Relaxed structures: RbNa2H3

A uniaxial stress strained RbNa2H3 along [001]. Positive strain is tensile. Indices refer to the conventional cell of the ordered crystal (Immm). The atoms and the rest of the lattice relaxed, so that the only stress is the imposed one.

RbNa2H3 (Immm), relaxed in LDA (GPAW):
{"group": "Immm", "cell": {"a": 3.715, "b": 4.632, "c": 11.635}, "sites": [["H", "2c", 0, 0, 0.5], ["H", "4j", 0, 0.5, 0.2991], ["Na", "4i", 0, 0, 0.3115], ["Rb", "2a", 0, 0, 0]]}

RbNa2H3 (Immm), relaxed in rSCAN (GPAW):
{"group": "Immm", "cell": {"a": 3.857, "b": 4.743, "c": 11.934}, "sites": [["H", "2c", 0, 0, 0.5], ["H", "4j", 0, 0.5, 0.2959], ["Na", "4i", 0, 0, 0.311], ["Rb", "2a", 0, 0, 0]]}

RbNa2H3 (Immm), relaxed in mBEEF (VASP):
{"group": "Immm", "cell": {"a": 3.967, "b": 4.8, "c": 11.962}, "sites": [["H", "2c", 0, 0, 0.5], ["H", "4j", 0, 0.5, 0.2905], ["Na", "4i", 0, 0, 0.3092], ["Rb", "2a", 0, 0, 0]]}

RbNa2H3 (Immm), relaxed in r2SCAN0 (our DFT code):
{"group": "Immm", "cell": {"a": 3.861, "b": 4.742, "c": 11.923}, "sites": [["H", "2c", 0, 0, 0.5], ["H", "4j", 0, 0.5, 0.2953], ["Na", "4i", 0, 0, 0.3109], ["Rb", "2a", 0, 0, 0]]}

RbNa2H3 (Immm), -0.75% uniaxial strain along [001], relaxed in HSE06 (our DFT code):
{"group": "Immm", "cell": {"a": 3.89, "b": 4.769, "c": 11.905}, "sites": [["H", "2c", 0, 0, 0.5], ["H", "4j", 0, 0.5, 0.2949], ["Na", "4i", 0, 0, 0.3109], ["Rb", "2a", 0, 0, 0]]}

RbNa2H3 (Immm), -0.75% uniaxial strain along [001], relaxed in PBEsol (our DFT code):
{"group": "Immm", "cell": {"a": 3.83, "b": 4.745, "c": 11.832}, "sites": [["H", "2c", 0, 0, 0.5], ["H", "4j", 0, 0.5, 0.2975], ["Na", "4i", 0, 0, 0.3114], ["Rb", "2a", 0, 0, 0]]}

RbNa2H3 (Immm), -0.75% uniaxial strain along [001], relaxed in r2SCAN (our DFT code):
{"group": "Immm", "cell": {"a": 3.882, "b": 4.758, "c": 11.861}, "sites": [["H", "2c", 0, 0, 0.5], ["H", "4j", 0, 0.5, 0.2946], ["Na", "4i", 0, 0, 0.3109], ["Rb", "2a", 0, 0, 0]]}

RbNa2H3 (Immm), -0.75% uniaxial strain along [001], relaxed in LDA (GPAW):
{"group": "Immm", "cell": {"a": 3.724, "b": 4.637, "c": 11.548}, "sites": [["H", "2c", 0, 0, 0.5], ["H", "4j", 0, 0.5, 0.2986], ["Na", "4i", 0, 0, 0.3114], ["Rb", "2a", 0, 0, 0]]}

RbNa2H3 (Immm), -0.75% uniaxial strain along [001], relaxed in rSCAN (GPAW):
{"group": "Immm", "cell": {"a": 3.865, "b": 4.748, "c": 11.845}, "sites": [["H", "2c", 0, 0, 0.5], ["H", "4j", 0, 0.5, 0.2954], ["Na", "4i", 0, 0, 0.3109], ["Rb", "2a", 0, 0, 0]]}

RbNa2H3 (Immm), -0.75% uniaxial strain along [001], relaxed in mBEEF (VASP):
{"group": "Immm", "cell": {"a": 3.972, "b": 4.794, "c": 11.872}, "sites": [["H", "2c", 0, 0, 0.5], ["H", "4j", 0, 0.5, 0.29], ["Na", "4i", 0, 0, 0.3089], ["Rb", "2a", 0, 0, 0]]}

RbNa2H3 (Immm), -0.75% uniaxial strain along [001], relaxed in r2SCAN0 (our DFT code):
{"group": "Immm", "cell": {"a": 3.869, "b": 4.747, "c": 11.834}, "sites": [["H", "2c", 0, 0, 0.5], ["H", "4j", 0, 0.5, 0.2948], ["Na", "4i", 0, 0, 0.3109], ["Rb", "2a", 0, 0, 0]]}

RbNa2H3 (Immm), +0.75% uniaxial strain along [001], relaxed in HSE06 (our DFT code):
{"group": "Immm", "cell": {"a": 3.877, "b": 4.755, "c": 12.085}, "sites": [["H", "2c", 0, 0, 0.5], ["H", "4j", 0, 0.5, 0.2957], ["Na", "4i", 0, 0, 0.311], ["Rb", "2a", 0, 0, 0]]}

RbNa2H3 (Immm), +0.75% uniaxial strain along [001], relaxed in PBEsol (our DFT code):
{"group": "Immm", "cell": {"a": 3.816, "b": 4.731, "c": 12.011}, "sites": [["H", "2c", 0, 0, 0.5], ["H", "4j", 0, 0.5, 0.2983], ["Na", "4i", 0, 0, 0.3116], ["Rb", "2a", 0, 0, 0]]}

RbNa2H3 (Immm), +0.75% uniaxial strain along [001], relaxed in r2SCAN (our DFT code):
{"group": "Immm", "cell": {"a": 3.867, "b": 4.748, "c": 12.04}, "sites": [["H", "2c", 0, 0, 0.5], ["H", "4j", 0, 0.5, 0.2955], ["Na", "4i", 0, 0, 0.311], ["Rb", "2a", 0, 0, 0]]}

RbNa2H3 (Immm), +0.75% uniaxial strain along [001], relaxed in LDA (GPAW):
{"group": "Immm", "cell": {"a": 3.706, "b": 4.627, "c": 11.722}, "sites": [["H", "2c", 0, 0, 0.5], ["H", "4j", 0, 0.5, 0.2995], ["Na", "4i", 0, 0, 0.3116], ["Rb", "2a", 0, 0, 0]]}

RbNa2H3 (Immm), +0.75% uniaxial strain along [001], relaxed in rSCAN (GPAW):
{"group": "Immm", "cell": {"a": 3.849, "b": 4.737, "c": 12.024}, "sites": [["H", "2c", 0, 0, 0.5], ["H", "4j", 0, 0.5, 0.2963], ["Na", "4i", 0, 0, 0.3111], ["Rb", "2a", 0, 0, 0]]}

RbNa2H3 (Immm), +0.75% uniaxial strain along [001], relaxed in mBEEF (VASP):
{"group": "Immm", "cell": {"a": 3.958, "b": 4.812, "c": 12.051}, "sites": [["H", "2c", 0, 0, 0.5], ["H", "4j", 0, 0.5, 0.291], ["Na", "4i", 0, 0, 0.3106], ["Rb", "2a", 0, 0, 0]]}

RbNa2H3 (Immm), +0.75% uniaxial strain along [001], relaxed in r2SCAN0 (our DFT code):
{"group": "Immm", "cell": {"a": 3.853, "b": 4.736, "c": 12.013}, "sites": [["H", "2c", 0, 0, 0.5], ["H", "4j", 0, 0.5, 0.2957], ["Na", "4i", 0, 0, 0.311], ["Rb", "2a", 0, 0, 0]]}

RbNa2H3 (Immm), +1.5% uniaxial strain along [001], relaxed in HSE06 (our DFT code):
{"group": "Immm", "cell": {"a": 3.872, "b": 4.747, "c": 12.175}, "sites": [["H", "2c", 0, 0, 0.5], ["H", "4j", 0, 0.5, 0.2961], ["Na", "4i", 0, 0, 0.311], ["Rb", "2a", 0, 0, 0]]}

RbNa2H3 (Immm), +1.5% uniaxial strain along [001], relaxed in PBEsol (our DFT code):
{"group": "Immm", "cell": {"a": 3.809, "b": 4.723, "c": 12.1}, "sites": [["H", "2c", 0, 0, 0.5], ["H", "4j", 0, 0.5, 0.2987], ["Na", "4i", 0, 0, 0.3116], ["Rb", "2a", 0, 0, 0]]}

RbNa2H3 (Immm), +1.5% uniaxial strain along [001], relaxed in r2SCAN (our DFT code):
{"group": "Immm", "cell": {"a": 3.86, "b": 4.741, "c": 12.13}, "sites": [["H", "2c", 0, 0, 0.5], ["H", "4j", 0, 0.5, 0.2959], ["Na", "4i", 0, 0, 0.311], ["Rb", "2a", 0, 0, 0]]}

RbNa2H3 (Immm), +1.5% uniaxial strain along [001], relaxed in LDA (GPAW):
{"group": "Immm", "cell": {"a": 3.698, "b": 4.621, "c": 11.809}, "sites": [["H", "2c", 0, 0, 0.5], ["H", "4j", 0, 0.5, 0.2999], ["Na", "4i", 0, 0, 0.3117], ["Rb", "2a", 0, 0, 0]]}

RbNa2H3 (Immm), +1.5% uniaxial strain along [001], relaxed in rSCAN (GPAW):
{"group": "Immm", "cell": {"a": 3.842, "b": 4.731, "c": 12.113}, "sites": [["H", "2c", 0, 0, 0.5], ["H", "4j", 0, 0.5, 0.2967], ["Na", "4i", 0, 0, 0.3111], ["Rb", "2a", 0, 0, 0]]}

RbNa2H3 (Immm), +1.5% uniaxial strain along [001], relaxed in mBEEF (VASP):
{"group": "Immm", "cell": {"a": 3.946, "b": 4.802, "c": 12.141}, "sites": [["H", "2c", 0, 0, 0.5], ["H", "4j", 0, 0.5, 0.2916], ["Na", "4i", 0, 0, 0.3119], ["Rb", "2a", 0, 0, 0]]}

RbNa2H3 (Immm), +1.5% uniaxial strain along [001], relaxed in r2SCAN0 (our DFT code):
{"group": "Immm", "cell": {"a": 3.846, "b": 4.73, "c": 12.102}, "sites": [["H", "2c", 0, 0, 0.5], ["H", "4j", 0, 0.5, 0.2961], ["Na", "4i", 0, 0, 0.311], ["Rb", "2a", 0, 0, 0]]}

RbNa2H3 (Immm), +1.5% uniaxial strain along [001], other dimensions held, relaxed in HSE06 (our DFT code):
{"group": "Immm", "cell": {"a": 3.883, "b": 4.762, "c": 12.175}, "sites": [["H", "2c", 0, 0, 0.5], ["H", "4j", 0, 0.5, 0.2958], ["Na", "4i", 0, 0, 0.311], ["Rb", "2a", 0, 0, 0]]}

RbNa2H3 (Immm), +1.5% uniaxial strain along [001], other dimensions held, relaxed in PBEsol (our DFT code):
{"group": "Immm", "cell": {"a": 3.823, "b": 4.738, "c": 12.1}, "sites": [["H", "2c", 0, 0, 0.5], ["H", "4j", 0, 0.5, 0.2983], ["Na", "4i", 0, 0, 0.3115], ["Rb", "2a", 0, 0, 0]]}

RbNa2H3 (Immm), +1.5% uniaxial strain along [001], other dimensions held, relaxed in r2SCAN (our DFT code):
{"group": "Immm", "cell": {"a": 3.875, "b": 4.753, "c": 12.13}, "sites": [["H", "2c", 0, 0, 0.5], ["H", "4j", 0, 0.5, 0.2956], ["Na", "4i", 0, 0, 0.311], ["Rb", "2a", 0, 0, 0]]}

RbNa2H3 (Immm), +1.5% uniaxial strain along [001], other dimensions held, relaxed in LDA (GPAW):
{"group": "Immm", "cell": {"a": 3.714, "b": 4.633, "c": 11.809}, "sites": [["H", "2c", 0, 0, 0.5], ["H", "4j", 0, 0.5, 0.2996], ["Na", "4i", 0, 0, 0.3116], ["Rb", "2a", 0, 0, 0]]}

RbNa2H3 (Immm), +1.5% uniaxial strain along [001], other dimensions held, relaxed in rSCAN (GPAW):
{"group": "Immm", "cell": {"a": 3.857, "b": 4.743, "c": 12.113}, "sites": [["H", "2c", 0, 0, 0.5], ["H", "4j", 0, 0.5, 0.2964], ["Na", "4i", 0, 0, 0.3111], ["Rb", "2a", 0, 0, 0]]}

RbNa2H3 (Immm), +1.5% uniaxial strain along [001], other dimensions held, relaxed in mBEEF (VASP):
{"group": "Immm", "cell": {"a": 3.963, "b": 4.807, "c": 12.141}, "sites": [["H", "2c", 0, 0, 0.5], ["H", "4j", 0, 0.5, 0.2913], ["Na", "4i", 0, 0, 0.3118], ["Rb", "2a", 0, 0, 0]]}

RbNa2H3 (Immm), +1.5% uniaxial strain along [001], other dimensions held, relaxed in r2SCAN0 (our DFT code):
{"group": "Immm", "cell": {"a": 3.861, "b": 4.742, "c": 12.102}, "sites": [["H", "2c", 0, 0, 0.5], ["H", "4j", 0, 0.5, 0.2958], ["Na", "4i", 0, 0, 0.311], ["Rb", "2a", 0, 0, 0]]}
